Relaxed surfaces of Ta3Ge (P42/n)

Miller indices refer to the conventional cell with roughly a = 10.3 Å, c = 5.3 Å. A slab's termination, or an adsorbate's site, needn't be the most stable one. Unless it was free, the lattice is the bulk crystal's, which may come from another functional.

A (110) slab with N added as an adsorbate (Ge32NTa96), relaxed in RPBE with the first 64 atoms held:
129
Lattice="10.6017 0 0 0 14.6587 0 0 0 28.0979" pbc="T T F"
Ge 0.298 5.589 6.366
Ge 5.599 5.589 6.366
Ge 5.003 12.918 6.366
Ge 10.304 12.918 6.366
Ta 4.141 3.41 6.569
Ta 9.442 3.41 6.569
Ta 2.905 5.947 6.642
Ta 8.206 5.947 6.642
Ta 1.16 10.74 6.569
Ta 6.461 10.74 6.569
Ta 2.396 13.276 6.642
Ta 7.697 13.276 6.642
Ge 2.693 1.245 6.949
Ge 7.994 1.245 6.949
Ge 2.608 8.574 6.949
Ge 7.909 8.574 6.949
Ta 0.07 0.858 6.982
Ta 5.371 0.858 6.982
Ta 5.231 8.187 6.982
Ta 10.532 8.187 6.982
Ta 1.488 3.547 7.77
Ta 6.789 3.547 7.77
Ta 3.813 10.877 7.77
Ta 9.113 10.877 7.77
Ta 1.465 6.555 8.9
Ta 6.765 6.555 8.9
Ta 3.836 13.884 8.9
Ta 9.137 13.884 8.9
Ta 4.236 5.013 8.996
Ta 9.537 5.013 8.996
Ta 1.065 12.342 8.996
Ta 6.366 12.342 8.996
Ta 4.089 2.259 9.236
Ta 9.39 2.259 9.236
Ta 1.212 9.588 9.236
Ta 6.513 9.588 9.236
Ta 1.393 0.744 9.36
Ta 6.694 0.744 9.36
Ta 3.908 8.074 9.36
Ta 9.209 8.074 9.36
Ta 1.504 3.773 10.524
Ta 6.805 3.773 10.524
Ta 3.797 11.102 10.524
Ta 9.097 11.102 10.524
Ge 2.86 6.05 11.066
Ge 8.16 6.05 11.066
Ge 2.441 13.379 11.066
Ge 7.742 13.379 11.066
Ge 0.16 1.715 11.536
Ge 5.461 1.715 11.536
Ta 0.19 6.388 11.545
Ta 5.49 6.388 11.545
Ge 5.14 9.044 11.536
Ge 10.441 9.044 11.536
Ta 5.111 13.718 11.545
Ta 10.412 13.718 11.545
Ta 2.798 1.231 11.856
Ta 8.098 1.231 11.856
Ta 2.503 8.561 11.856
Ta 7.804 8.561 11.856
Ta 4.056 3.859 12.06
Ta 9.357 3.859 12.06
Ta 1.245 11.188 12.06
Ta 6.546 11.188 12.06
Ta 1.242 3.475 13.534
Ta 6.54 3.475 13.534
Ta 4.05 10.802 13.536
Ta 9.36 10.799 13.543
Ta 2.497 6.107 13.745
Ta 7.797 6.103 13.74
Ta 2.796 13.426 13.746
Ta 8.105 13.422 13.743
Ta 5.106 0.934 14.048
Ta 10.409 0.932 14.057
Ge 5.133 5.618 14.061
Ge 10.436 5.62 14.062
Ta 0.182 8.283 14.059
Ta 5.484 8.273 14.052
Ge 0.168 12.938 14.065
Ge 5.465 12.943 14.054
Ge 2.436 1.278 14.528
Ge 7.734 1.279 14.522
Ge 2.852 8.619 14.53
Ge 8.155 8.613 14.534
Ta 3.791 3.557 15.068
Ta 9.092 3.554 15.065
Ta 1.501 10.893 15.126
Ta 6.8 10.889 15.08
Ta 3.901 6.585 16.237
Ta 9.195 6.579 16.233
Ta 1.395 13.917 16.246
Ta 6.696 13.912 16.233
Ta 4.079 12.404 16.337
Ta 1.207 5.062 16.356
Ta 6.501 5.061 16.356
Ta 9.392 12.418 16.367
Ta 1.054 2.305 16.606
Ta 6.37 2.312 16.601
Ta 4.221 9.651 16.603
Ta 9.519 9.653 16.616
Ta 3.847 0.789 16.681
Ta 9.136 0.786 16.675
Ta 1.449 8.107 16.687
Ta 6.744 8.093 16.685
Ta 3.812 3.783 17.818
Ta 9.101 3.774 17.812
Ta 6.759 11.081 17.831
Ta 1.497 11.152 17.957
Ge 2.603 6.082 18.643
Ge 7.902 6.053 18.646
Ta 10.519 6.439 18.6
Ta 5.225 6.455 18.621
Ge 2.785 13.485 18.563
Ta 5.396 13.812 18.621
Ge 7.996 13.412 18.653
Ta 0.065 13.841 18.711
Ta 7.699 1.376 18.949
Ta 2.881 8.711 18.947
Ta 2.376 1.382 18.955
Ta 1.162 3.92 19.022
Ta 6.452 3.911 19.036
Ta 8.151 8.643 18.962
Ta 4.15 11.264 19.036
Ta 9.357 11.253 19.092
Ge 4.995 1.739 19.224
Ge 0.246 9.006 19.206
Ge 5.563 9.043 19.235
Ge 10.287 1.78 19.251
N 0.485 12.098 19.561

A (110) slab with N added as an adsorbate (Ge32NTa96), relaxed in RPBE with the first 64 atoms held:
129
Lattice="10.6017 0 0 0 14.6587 0 0 0 28.0979" pbc="T T F"
Ge 0.298 5.589 6.366
Ge 5.599 5.589 6.366
Ge 5.003 12.918 6.366
Ge 10.304 12.918 6.366
Ta 4.141 3.41 6.569
Ta 9.442 3.41 6.569
Ta 2.905 5.947 6.642
Ta 8.206 5.947 6.642
Ta 1.16 10.74 6.569
Ta 6.461 10.74 6.569
Ta 2.396 13.276 6.642
Ta 7.697 13.276 6.642
Ge 2.693 1.245 6.949
Ge 7.994 1.245 6.949
Ge 2.608 8.574 6.949
Ge 7.909 8.574 6.949
Ta 0.07 0.858 6.982
Ta 5.371 0.858 6.982
Ta 5.231 8.187 6.982
Ta 10.532 8.187 6.982
Ta 1.488 3.547 7.77
Ta 6.789 3.547 7.77
Ta 3.813 10.877 7.77
Ta 9.113 10.877 7.77
Ta 1.465 6.555 8.9
Ta 6.765 6.555 8.9
Ta 3.836 13.884 8.9
Ta 9.137 13.884 8.9
Ta 4.236 5.013 8.996
Ta 9.537 5.013 8.996
Ta 1.065 12.342 8.996
Ta 6.366 12.342 8.996
Ta 4.089 2.259 9.236
Ta 9.39 2.259 9.236
Ta 1.212 9.588 9.236
Ta 6.513 9.588 9.236
Ta 1.393 0.744 9.36
Ta 6.694 0.744 9.36
Ta 3.908 8.074 9.36
Ta 9.209 8.074 9.36
Ta 1.504 3.773 10.524
Ta 6.805 3.773 10.524
Ta 3.797 11.102 10.524
Ta 9.097 11.102 10.524
Ge 2.86 6.05 11.066
Ge 8.16 6.05 11.066
Ge 2.441 13.379 11.066
Ge 7.742 13.379 11.066
Ge 0.16 1.715 11.536
Ge 5.461 1.715 11.536
Ta 0.19 6.388 11.545
Ta 5.49 6.388 11.545
Ge 5.14 9.044 11.536
Ge 10.441 9.044 11.536
Ta 5.111 13.718 11.545
Ta 10.412 13.718 11.545
Ta 2.798 1.231 11.856
Ta 8.098 1.231 11.856
Ta 2.503 8.561 11.856
Ta 7.804 8.561 11.856
Ta 4.056 3.859 12.06
Ta 9.357 3.859 12.06
Ta 1.245 11.188 12.06
Ta 6.546 11.188 12.06
Ta 1.244 3.473 13.535
Ta 6.547 3.472 13.535
Ta 4.057 10.808 13.535
Ta 9.36 10.805 13.547
Ta 2.502 6.103 13.74
Ta 7.806 6.107 13.745
Ta 2.799 13.428 13.742
Ta 8.108 13.432 13.738
Ta 5.109 0.941 14.048
Ta 10.411 0.943 14.054
Ge 5.14 5.613 14.057
Ge 10.44 5.617 14.063
Ta 0.192 8.274 14.052
Ta 5.501 8.27 14.055
Ge 0.166 12.948 14.065
Ge 5.47 12.946 14.058
Ge 2.439 1.28 14.531
Ge 7.74 1.28 14.529
Ge 2.869 8.617 14.524
Ge 8.171 8.619 14.55
Ta 3.795 3.556 15.071
Ta 9.093 3.559 15.075
Ta 1.488 10.884 15.086
Ta 6.819 10.895 15.079
Ta 3.905 6.57 16.235
Ta 9.192 6.582 16.237
Ta 1.4 13.912 16.241
Ta 6.701 13.913 16.234
Ta 4.094 12.4 16.348
Ta 1.207 5.067 16.361
Ta 6.509 5.067 16.36
Ta 9.413 12.383 16.364
Ta 1.062 2.314 16.605
Ta 6.368 2.315 16.602
Ta 4.243 9.649 16.598
Ta 3.841 0.772 16.692
Ta 9.138 0.775 16.689
Ta 1.47 8.092 16.668
Ta 6.737 8.093 16.687
Ta 9.502 9.619 16.696
Ta 3.804 3.771 17.825
Ta 9.107 3.776 17.827
Ta 6.79 11.093 17.793
Ta 1.441 11.124 17.852
Ge 2.599 6.084 18.637
Ta 5.235 6.451 18.621
Ta 10.524 6.5 18.597
Ge 2.712 13.407 18.639
Ge 8.023 13.404 18.608
Ta 0.105 13.831 18.633
Ta 5.39 13.783 18.61
Ge 7.906 6.049 18.667
Ta 2.392 1.377 18.95
Ta 2.917 8.702 18.944
Ta 7.698 1.364 18.953
Ta 1.156 3.919 19.024
Ta 6.456 3.903 19.042
Ta 4.145 11.229 19.018
Ge 5.004 1.723 19.216
Ge 10.299 1.747 19.237
Ta 8.21 8.661 19.187
Ge 0.345 9.048 19.194
Ge 5.585 9.059 19.206
Ta 9.405 11.245 19.197
N 9.05 9.824 20.495
